Relaxed structures from a DFT study of interstitial H at the coherent twin boundary on (111) in BN (F-43m)

They can include metastable forms and reference structures, such as a clean host or a free molecule. Learned potentials proposed many of the starting structures, and made any amorphous part.

A guest at one site (B192HN192, charge +1), relaxed in r2SCAN:
385
Lattice="7.6573 -4.4209 0 0 8.8419 0 0 0 33.382" pbc="T T T"
N 0.162 0.125 1.462
N 1.3 2.251 1.548
H 6.832 4.386 1.523
N 6.39 -2.209 1.553
N 2.562 0 1.55
N 5.101 -0.009 1.555
N 7.655 0.009 1.556
N 3.818 2.203 1.556
N 6.359 2.193 1.571
N 2.549 4.432 1.555
N 5.086 4.398 1.573
N 1.27 6.638 1.554
N 3.834 6.627 1.556
B 5.104 -2.938 2.094
B 1.304 -0.745 2.079
B 3.828 -0.744 2.078
B 6.38 -0.733 2.08
B 5.063 1.428 2.089
B 2.549 1.474 2.079
B 0.05 1.551 2.07
B 1.278 3.704 2.078
B 3.771 3.668 2.092
B 0.004 5.888 2.091
B 2.553 5.898 2.081
B 6.064 3.463 2.239
N 7.652 -2.951 3.628
N 3.816 -0.744 3.64
N 6.371 -0.74 3.639
N 2.539 1.467 3.64
N 5.082 1.457 3.648
N 7.648 1.467 3.642
N 1.265 3.683 3.641
N 3.804 3.674 3.649
N 2.543 5.891 3.64
N 5.096 5.89 3.64
N 1.258 8.102 3.632
N 6.35 3.66 3.656
B 6.366 -3.675 4.163
B 5.093 -1.474 4.17
B 7.647 -1.473 4.169
B 1.265 0.732 4.166
B 3.807 0.722 4.175
B 6.37 0.725 4.174
B 2.528 2.939 4.176
B 5.051 2.916 4.208
B 7.654 2.926 4.171
B 1.269 5.151 4.172
B 3.813 5.155 4.173
B 2.542 7.361 4.168
N 5.093 -1.479 5.721
N 7.645 -1.479 5.72
N 1.263 0.73 5.719
N 3.813 0.728 5.725
N 6.369 0.73 5.723
N 2.537 2.94 5.726
N 5.085 2.937 5.733
N 7.644 2.941 5.718
N 1.265 5.152 5.723
N 3.817 5.152 5.722
N 6.37 5.151 5.713
N 2.539 7.363 5.72
B 6.37 -2.214 6.249
B 7.647 4.416 6.248
B 2.538 -0.007 6.252
B 5.092 -0.007 6.253
B 7.647 -0.006 6.252
B 1.262 2.204 6.252
B 3.808 2.2 6.26
B 6.37 2.201 6.254
B 2.54 4.415 6.253
B 5.091 4.418 6.252
B 1.266 6.625 6.251
B 3.817 6.627 6.251
N 6.37 -2.216 7.8
N 2.54 -0.006 7.803
N 5.094 -0.005 7.803
N 7.647 -0.005 7.802
N 1.264 2.205 7.803
N 3.816 2.204 7.806
N 6.371 2.205 7.802
N 2.542 4.416 7.803
N 5.094 4.416 7.801
N 7.646 4.416 7.799
N 1.265 6.626 7.801
N 3.818 6.627 7.801
B 7.646 -2.952 8.334
B 3.818 -0.742 8.335
B 6.371 -0.742 8.335
B 2.54 1.468 8.337
B 5.094 1.468 8.336
B 7.648 1.468 8.335
B 1.266 3.679 8.335
B 3.818 3.679 8.336
B 6.371 3.68 8.334
B 2.542 5.89 8.335
B 5.095 5.89 8.334
B 1.265 8.1 8.335
N 7.648 -2.952 9.899
N 3.82 -0.741 9.9
N 6.372 -0.741 9.899
N 2.543 1.469 9.901
N 5.096 1.47 9.9
N 7.649 1.47 9.9
N 1.268 3.68 9.9
N 3.82 3.68 9.9
N 6.372 3.68 9.899
N 2.544 5.891 9.9
N 5.096 5.891 9.899
N 1.267 8.101 9.899
B 6.373 -2.214 10.429
B 2.544 -0.004 10.43
B 5.097 -0.004 10.43
B 7.649 -0.004 10.429
B 1.268 2.207 10.43
B 3.82 2.207 10.43
B 6.373 2.207 10.429
B 2.544 4.417 10.43
B 5.097 4.417 10.429
B 7.649 4.417 10.429
B 1.268 6.628 10.429
B 3.82 6.628 10.429
N 6.374 -2.213 11.983
N 2.546 -0.003 11.983
N 5.098 -0.003 11.983
N 7.651 -0.003 11.983
N 1.269 2.208 11.983
N 3.822 2.208 11.983
N 6.375 2.208 11.983
N 2.546 4.418 11.983
N 5.098 4.418 11.983
N 7.651 4.418 11.983
N 1.27 6.629 11.983
N 3.822 6.629 11.983
B 5.099 -1.476 12.508
B 7.651 -1.476 12.508
B 1.27 0.734 12.508
B 3.823 0.734 12.508
B 6.375 0.734 12.508
B 2.546 2.945 12.508
B 5.099 2.945 12.508
B 7.651 2.945 12.508
B 1.27 5.155 12.508
B 3.823 5.155 12.508
B 6.375 5.155 12.508
B 2.546 7.366 12.508
N 5.1 -1.475 14.065
N 7.653 -1.475 14.065
N 1.272 0.735 14.065
N 3.824 0.735 14.065
N 6.377 0.735 14.065
N 2.548 2.946 14.065
N 5.1 2.946 14.065
N 7.653 2.946 14.065
N 1.272 5.156 14.065
N 3.824 5.156 14.065
N 6.377 5.156 14.065
N 2.548 7.367 14.065
B 7.653 -2.948 14.588
B 3.825 -0.738 14.588
B 6.377 -0.738 14.588
B 2.549 1.473 14.588
B 5.101 1.473 14.588
B 7.653 1.473 14.588
B 1.272 3.683 14.588
B 3.825 3.683 14.588
B 6.377 3.683 14.588
B 2.549 5.893 14.588
B 5.101 5.894 14.588
B 1.272 8.104 14.588
N 7.655 -2.947 16.147
N 3.826 -0.737 16.147
N 6.379 -0.737 16.147
N 2.55 1.474 16.147
N 5.103 1.474 16.147
N 7.655 1.474 16.147
N 1.274 3.684 16.147
N 3.826 3.684 16.147
N 6.379 3.684 16.147
N 2.55 5.894 16.147
N 5.103 5.895 16.147
N 1.274 8.105 16.147
B 7.656 -4.421 16.669
B 3.827 -2.21 16.669
B 6.379 -2.21 16.669
B 2.551 0 16.669
B 5.103 0 16.669
B 7.656 0 16.669
B 1.275 2.211 16.669
B 3.827 2.211 16.669
B 6.379 2.211 16.669
B 2.551 4.421 16.669
B 5.103 4.421 16.669
B 1.275 6.632 16.669
N 3.829 -2.209 18.23
N 6.381 -2.209 18.23
N 0 0.001 18.23
N 2.552 0.001 18.23
N 5.105 0.001 18.23
N 1.276 2.212 18.23
N 3.829 2.212 18.23
N 6.381 2.212 18.23
N 0 4.422 18.23
N 2.552 4.422 18.23
N 5.105 4.422 18.23
N 1.276 6.633 18.23
B 6.382 -3.683 18.75
B 2.553 -1.472 18.75
B 5.105 -1.472 18.75
B 1.277 0.738 18.75
B 3.829 0.738 18.75
B 6.382 0.738 18.75
B 0.001 2.949 18.75
B 2.553 2.949 18.75
B 5.105 2.949 18.75
B 1.277 5.159 18.75
B 3.829 5.159 18.75
B 0.001 7.37 18.75
N 6.383 -3.681 20.313
N 2.555 -1.471 20.313
N 5.107 -1.471 20.313
N 1.278 0.739 20.313
N 3.831 0.739 20.313
N 6.383 0.739 20.313
N 0.002 2.95 20.313
N 2.555 2.95 20.313
N 5.107 2.95 20.313
N 1.278 5.16 20.313
N 3.831 5.16 20.313
N 0.002 7.371 20.313
B 5.108 -2.944 20.832
B 1.279 -0.734 20.832
B 3.831 -0.734 20.832
B 6.384 -0.734 20.832
B 0.003 1.477 20.832
B 2.555 1.477 20.832
B 5.108 1.477 20.832
B 1.279 3.687 20.832
B 3.831 3.687 20.832
B 6.384 3.687 20.832
B 0.003 5.898 20.832
B 2.555 5.898 20.832
N 5.109 -2.943 22.397
N 1.281 -0.733 22.397
N 3.833 -0.733 22.397
N 6.385 -0.733 22.397
N 0.004 1.478 22.397
N 2.557 1.478 22.397
N 5.109 1.478 22.397
N 1.281 3.688 22.397
N 3.833 3.688 22.397
N 6.385 3.688 22.397
N 0.004 5.899 22.397
N 2.557 5.899 22.397
B 3.834 -2.206 22.914
B 6.386 -2.206 22.914
B 0.005 0.004 22.914
B 2.557 0.004 22.914
B 5.11 0.004 22.914
B 1.281 2.215 22.914
B 3.834 2.215 22.914
B 6.386 2.215 22.914
B 0.005 4.425 22.914
B 2.557 4.425 22.914
B 5.11 4.425 22.914
B 1.281 6.636 22.914
N 3.835 -2.205 24.481
N 6.388 -2.205 24.481
N 0.007 0.005 24.481
N 2.559 0.005 24.481
N 5.111 0.005 24.481
N 1.283 2.216 24.481
N 3.835 2.216 24.481
N 6.388 2.216 24.481
N 0.007 4.426 24.481
N 2.559 4.426 24.481
N 5.111 4.426 24.481
N 1.283 6.637 24.481
B 6.388 -3.678 25
B 2.56 -1.468 25
B 5.112 -1.468 25
B 1.283 0.742 25
B 3.836 0.742 25
B 6.388 0.742 25
B 0.007 2.953 25
B 2.56 2.953 25
B 5.112 2.953 25
B 1.283 5.163 25.001
B 3.836 5.163 25
B 0.007 7.374 25
N 6.39 -3.677 26.583
N 2.561 -1.467 26.584
N 5.113 -1.467 26.584
N 1.285 0.744 26.583
N 3.838 0.744 26.583
N 6.39 0.744 26.584
N 0.009 2.954 26.583
N 2.562 2.954 26.583
N 5.114 2.954 26.583
N 1.285 5.164 26.584
N 3.838 5.165 26.584
N 0.009 7.375 26.584
B 3.838 -2.204 27.099
B 6.39 -2.203 27.099
B 0.009 0.007 27.099
B 2.562 0.007 27.099
B 5.114 0.007 27.099
B 1.286 2.218 27.099
B 3.839 2.218 27.098
B 6.391 2.217 27.099
B 0.009 4.428 27.1
B 2.562 4.428 27.099
B 5.114 4.428 27.099
B 1.286 6.638 27.099
N 3.839 -2.203 28.672
N 6.391 -2.202 28.671
N 0.011 0.008 28.671
N 2.564 0.008 28.67
N 5.116 0.008 28.671
N 1.287 2.219 28.67
N 3.842 2.22 28.668
N 6.392 2.218 28.671
N 0.011 4.429 28.672
N 2.563 4.429 28.671
N 5.116 4.429 28.671
N 1.287 6.639 28.671
B 5.116 -2.939 29.183
B 1.288 -0.73 29.181
B 3.84 -0.729 29.183
B 6.392 -0.728 29.184
B 0.011 1.483 29.181
B 2.567 1.484 29.178
B 5.117 1.482 29.182
B 1.287 3.693 29.183
B 3.841 3.693 29.181
B 6.393 3.692 29.181
B 0.011 5.903 29.183
B 2.564 5.902 29.184
N 2.572 1.487 30.747
N 5.117 -2.938 30.759
N 1.29 -0.728 30.755
N 3.841 -0.729 30.759
N 6.393 -0.727 30.761
N 0.013 1.484 30.755
N 5.118 1.483 30.758
N 1.288 3.694 30.759
N 3.842 3.694 30.757
N 6.393 3.693 30.758
N 0.012 5.904 30.76
N 2.566 5.902 30.761
B 1.302 0.754 31.249
B 6.393 -3.674 31.263
B 2.566 -1.467 31.271
B 5.117 -1.464 31.272
B 3.843 0.745 31.267
B 6.393 0.747 31.271
B 0.012 2.958 31.27
B 2.567 2.959 31.265
B 5.116 2.955 31.265
B 1.289 5.167 31.272
B 3.842 5.166 31.27
B 0.013 7.377 31.265
N 6.4 -3.677 32.848
N 2.565 -1.468 32.848
N 5.117 -1.466 32.848
N 3.843 0.744 32.845
N 1.316 0.762 32.808
N 0.011 2.959 32.846
N 2.567 2.961 32.843
N 5.114 2.953 32.848
N 1.287 5.167 32.849
N 6.392 0.752 32.852
N 3.846 5.163 32.852
N 0.015 7.385 32.85
B 0.068 0.039 33.286
B 5.113 4.415 33.349
B 3.841 -2.205 33.365
B 6.392 -2.198 33.36
B 2.574 0.006 33.353
B 5.114 0.006 33.362
B 1.295 2.235 33.351
B 3.832 2.213 33.359
B 6.384 2.224 33.354
B 0.009 4.433 33.365
B 2.562 4.431 33.361
B 1.287 6.638 33.363

A guest at one site (B192HN192, charge +1), relaxed in r2SCAN:
385
Lattice="7.6573 -4.4209 0 0 8.8419 0 0 0 33.382" pbc="T T T"
N 0.19 0.109 1.511
N 3.844 -2.215 1.556
N 6.397 -2.21 1.554
N 2.604 0.003 1.551
N 5.115 -0.009 1.555
N 3.823 2.207 1.556
N 6.357 2.197 1.558
N 1.305 2.253 1.551
N 0.004 4.436 1.556
N 2.55 4.434 1.555
N 5.081 4.407 1.558
N 1.285 6.645 1.554
B 5.114 -2.94 2.088
B 1.376 -0.729 2.069
B 3.852 -0.744 2.078
B 6.39 -0.731 2.08
B 5.07 1.43 2.085
B 2.562 1.479 2.08
B 0.056 1.556 2.069
B 1.282 3.708 2.078
B 3.773 3.675 2.085
B 0.011 5.899 2.088
B 2.562 5.899 2.08
B 6.034 3.484 2.174
H 7.241 4.181 2.229
N 1.278 -0.736 3.63
N 3.828 -0.743 3.641
N 6.38 -0.737 3.64
N 0.002 1.474 3.63
N 2.548 1.471 3.64
N 5.089 1.46 3.645
N 7.654 1.472 3.639
N 1.271 3.687 3.641
N 3.809 3.677 3.645
N 6.346 3.664 3.637
N 2.551 5.894 3.64
N 5.102 5.893 3.639
B 6.367 -3.669 4.164
B 5.102 -1.472 4.17
B 7.654 -1.469 4.17
B 1.276 0.737 4.168
B 3.816 0.724 4.174
B 6.376 0.729 4.171
B 2.535 2.943 4.174
B 5.054 2.918 4.198
B 1.276 5.154 4.17
B 3.819 5.158 4.171
B 0.006 7.349 4.164
B 2.554 7.363 4.17
N 5.101 -1.477 5.722
N 7.652 -1.476 5.721
N 1.27 0.734 5.719
N 3.82 0.731 5.725
N 6.376 0.734 5.721
N 2.543 2.943 5.725
N 5.093 2.94 5.727
N 7.65 2.945 5.712
N 1.271 5.156 5.722
N 3.823 5.155 5.721
N 6.376 5.153 5.712
N 2.547 7.365 5.721
B 6.376 -2.211 6.249
B 7.653 4.419 6.246
B 1.273 6.628 6.249
B 2.546 -0.004 6.252
B 5.099 -0.004 6.252
B 7.653 -0.003 6.251
B 1.269 2.207 6.252
B 3.815 2.203 6.258
B 6.376 2.204 6.25
B 2.546 4.418 6.252
B 5.097 4.42 6.25
B 3.824 6.629 6.251
N 6.376 -2.214 7.8
N 2.546 -0.003 7.802
N 5.1 -0.003 7.802
N 7.652 -0.003 7.801
N 1.27 2.207 7.802
N 3.822 2.207 7.804
N 6.376 2.208 7.8
N 2.547 4.418 7.802
N 5.1 4.418 7.8
N 7.652 4.418 7.798
N 1.27 6.629 7.8
N 3.824 6.629 7.801
B 7.652 -2.95 8.334
B 3.824 -0.74 8.335
B 6.376 -0.74 8.334
B 2.546 1.47 8.337
B 5.1 1.47 8.335
B 7.653 1.471 8.334
B 1.271 3.681 8.335
B 3.823 3.682 8.335
B 6.377 3.682 8.333
B 2.548 5.892 8.334
B 5.1 5.892 8.334
B 1.271 8.102 8.334
N 7.653 -2.95 9.899
N 3.825 -0.739 9.9
N 6.377 -0.739 9.899
N 2.548 1.471 9.9
N 5.101 1.471 9.899
N 7.653 1.471 9.899
N 1.272 3.682 9.9
N 3.825 3.682 9.899
N 6.377 3.682 9.898
N 2.548 5.893 9.899
N 5.101 5.892 9.899
N 1.272 8.103 9.899
B 6.377 -2.213 10.429
B 2.548 -0.002 10.43
B 5.101 -0.002 10.43
B 7.654 -0.002 10.43
B 1.272 2.208 10.43
B 3.825 2.208 10.43
B 6.377 2.208 10.429
B 2.549 4.419 10.43
B 5.101 4.419 10.429
B 7.653 4.419 10.429
B 1.272 6.629 10.429
B 3.825 6.629 10.43
N 6.378 -2.212 11.983
N 2.549 -0.002 11.983
N 5.102 -0.002 11.983
N 7.654 -0.002 11.983
N 1.273 2.209 11.983
N 3.826 2.209 11.983
N 6.378 2.209 11.983
N 2.55 4.419 11.983
N 5.102 4.419 11.983
N 7.654 4.419 11.983
N 1.273 6.63 11.983
N 3.826 6.63 11.983
B 5.102 -1.475 12.509
B 7.655 -1.475 12.509
B 1.273 0.735 12.509
B 3.826 0.735 12.509
B 6.378 0.735 12.509
B 2.55 2.946 12.509
B 5.102 2.946 12.509
B 7.655 2.946 12.509
B 1.274 5.156 12.509
B 3.826 5.156 12.509
B 6.378 5.156 12.509
B 2.55 7.367 12.509
N 5.103 -1.475 14.066
N 7.655 -1.475 14.066
N 1.274 0.736 14.066
N 3.827 0.736 14.066
N 6.379 0.736 14.066
N 2.551 2.946 14.066
N 5.103 2.946 14.066
N 7.656 2.946 14.066
N 1.274 5.157 14.066
N 3.827 5.157 14.066
N 6.379 5.157 14.066
N 2.551 7.367 14.066
B 7.656 -2.948 14.59
B 3.827 -0.738 14.59
B 6.38 -0.738 14.59
B 2.551 1.473 14.59
B 5.103 1.473 14.59
B 7.656 1.473 14.59
B 1.275 3.683 14.59
B 3.827 3.683 14.59
B 6.38 3.683 14.59
B 2.551 5.894 14.59
B 5.103 5.894 14.59
B 1.275 8.104 14.59
N 5.104 -2.948 16.149
N 1.276 -0.737 16.149
N 3.828 -0.737 16.149
N 6.38 -0.737 16.149
N -0.001 1.473 16.149
N 2.552 1.473 16.149
N 5.104 1.473 16.149
N 1.276 3.684 16.149
N 3.828 3.684 16.149
N 6.381 3.684 16.149
N -0.001 5.894 16.149
N 2.552 5.894 16.149
B 3.828 -2.211 16.671
B 6.381 -2.211 16.671
B 0 0 16.671
B 2.552 0 16.671
B 5.105 0 16.671
B 1.276 2.21 16.671
B 3.828 2.21 16.671
B 6.381 2.21 16.671
B 0 4.421 16.671
B 2.552 4.421 16.671
B 5.105 4.421 16.671
B 1.276 6.631 16.671
N 3.829 -2.21 18.232
N 6.382 -2.21 18.232
N 0.001 0 18.232
N 2.553 0 18.232
N 5.105 0 18.232
N 1.277 2.211 18.232
N 3.829 2.211 18.232
N 6.382 2.211 18.232
N 0.001 4.421 18.232
N 2.553 4.421 18.232
N 5.105 4.421 18.232
N 1.277 6.632 18.232
B 6.382 -3.684 18.752
B 2.553 -1.473 18.752
B 5.106 -1.473 18.752
B 1.277 0.737 18.752
B 3.83 0.737 18.752
B 6.382 0.737 18.752
B 0.001 2.948 18.752
B 2.553 2.948 18.752
B 5.106 2.948 18.752
B 1.277 5.158 18.752
B 3.83 5.158 18.752
B 0.001 7.369 18.752
N 6.383 -3.683 20.316
N 2.554 -1.473 20.316
N 5.107 -1.473 20.316
N 1.278 0.738 20.316
N 3.83 0.738 20.316
N 6.383 0.738 20.316
N 0.002 2.948 20.316
N 2.554 2.948 20.316
N 5.107 2.948 20.316
N 1.278 5.159 20.316
N 3.83 5.159 20.316
N 0.002 7.369 20.316
B 5.107 -2.946 20.834
B 1.278 -0.736 20.834
B 3.831 -0.736 20.834
B 6.383 -0.736 20.834
B 0.002 1.475 20.834
B 2.554 1.475 20.834
B 5.107 1.475 20.834
B 1.278 3.685 20.834
B 3.831 3.685 20.834
B 6.383 3.685 20.834
B 0.002 5.896 20.834
B 2.554 5.896 20.834
N 5.108 -2.946 22.4
N 1.279 -0.735 22.4
N 3.832 -0.735 22.4
N 6.384 -0.735 22.4
N 0.003 1.475 22.4
N 2.555 1.475 22.4
N 5.108 1.475 22.4
N 1.279 3.686 22.4
N 3.832 3.686 22.4
N 6.384 3.686 22.4
N 0.003 5.896 22.4
N 2.555 5.896 22.4
B 3.832 -2.209 22.917
B 6.384 -2.209 22.917
B 0.003 0.002 22.917
B 2.556 0.002 22.917
B 5.108 0.002 22.917
B 1.279 2.212 22.917
B 3.832 2.212 22.917
B 6.384 2.212 22.917
B 0.003 4.423 22.917
B 2.556 4.423 22.917
B 5.108 4.423 22.917
B 1.279 6.633 22.917
N 3.833 -2.208 24.485
N 6.385 -2.208 24.485
N 0.004 0.002 24.485
N 2.557 0.002 24.485
N 5.109 0.002 24.485
N 1.28 2.213 24.485
N 3.833 2.213 24.485
N 6.385 2.213 24.485
N 0.004 4.423 24.485
N 2.557 4.423 24.485
N 5.109 4.423 24.485
N 1.28 6.634 24.485
B 6.386 -3.682 25.004
B 2.557 -1.471 25.004
B 5.109 -1.471 25.004
B 1.281 0.739 25.004
B 3.833 0.739 25.004
B 6.385 0.739 25.004
B 0.004 2.95 25.004
B 2.557 2.95 25.004
B 5.109 2.95 25.004
B 1.281 5.16 25.004
B 3.833 5.16 25.004
B 0.004 7.371 25.004
N 6.387 -3.681 26.587
N 2.558 -1.471 26.588
N 5.11 -1.471 26.587
N 1.282 0.74 26.587
N 3.834 0.74 26.587
N 6.386 0.74 26.587
N 0.005 2.951 26.588
N 2.558 2.95 26.587
N 5.11 2.95 26.587
N 1.282 5.161 26.587
N 3.834 5.161 26.587
N 0.006 7.371 26.587
B 3.834 -2.207 27.103
B 6.387 -2.207 27.103
B 0.006 0.003 27.103
B 2.558 0.003 27.103
B 5.11 0.003 27.103
B 1.282 2.214 27.103
B 3.834 2.214 27.103
B 6.387 2.214 27.103
B 0.006 4.424 27.103
B 2.558 4.424 27.103
B 5.111 4.424 27.103
B 1.282 6.635 27.103
N 3.835 -2.207 28.676
N 6.388 -2.207 28.676
N 0.007 0.004 28.676
N 2.559 0.003 28.675
N 5.111 0.004 28.675
N 1.282 2.214 28.675
N 3.835 2.214 28.674
N 6.388 2.214 28.675
N 0.006 4.425 28.676
N 2.559 4.425 28.675
N 5.112 4.425 28.675
N 1.283 6.635 28.676
B 5.112 -2.943 29.187
B 1.283 -0.733 29.187
B 3.836 -0.733 29.187
B 6.388 -0.733 29.187
B 0.007 1.478 29.187
B 2.56 1.478 29.186
B 5.112 1.477 29.185
B 1.283 3.688 29.187
B 3.835 3.688 29.185
B 6.388 3.688 29.186
B 0.007 5.899 29.187
B 2.559 5.898 29.187
N 5.113 -2.944 30.764
N 1.284 -0.733 30.764
N 3.837 -0.733 30.762
N 6.389 -0.732 30.763
N 0.007 1.478 30.764
N 2.562 1.479 30.759
N 5.113 1.478 30.76
N 1.283 3.689 30.762
N 3.836 3.689 30.76
N 6.388 3.688 30.763
N 0.007 5.9 30.764
N 2.56 5.899 30.763
B 6.388 -3.68 31.272
B 2.561 -1.47 31.274
B 5.113 -1.469 31.274
B 1.288 0.744 31.269
B 3.838 0.741 31.27
B 6.389 0.741 31.272
B 0.007 2.953 31.274
B 2.56 2.953 31.27
B 5.11 2.95 31.267
B 1.284 5.163 31.274
B 3.836 5.162 31.272
B 0.007 7.373 31.272
N 1.292 0.746 32.843
N 3.84 0.741 32.845
N 5.108 2.949 32.846
N 2.562 2.955 32.845
N 6.389 -3.684 32.859
N 2.563 -1.47 32.85
N 5.115 -1.471 32.85
N 6.388 0.744 32.85
N 0.008 2.955 32.85
N 1.284 5.165 32.85
N 3.838 5.16 32.85
N 0.004 7.375 32.859
B 0.016 0.009 33.335
B 3.84 -2.208 33.365
B 6.39 -2.204 33.365
B 2.574 0.003 33.358
B 5.114 0.001 33.361
B 1.289 2.227 33.358
B 3.83 2.211 33.358
B 6.377 2.215 33.35
B 0.008 4.43 33.365
B 2.558 4.428 33.361
B 5.106 4.415 33.35
B 1.287 6.636 33.365
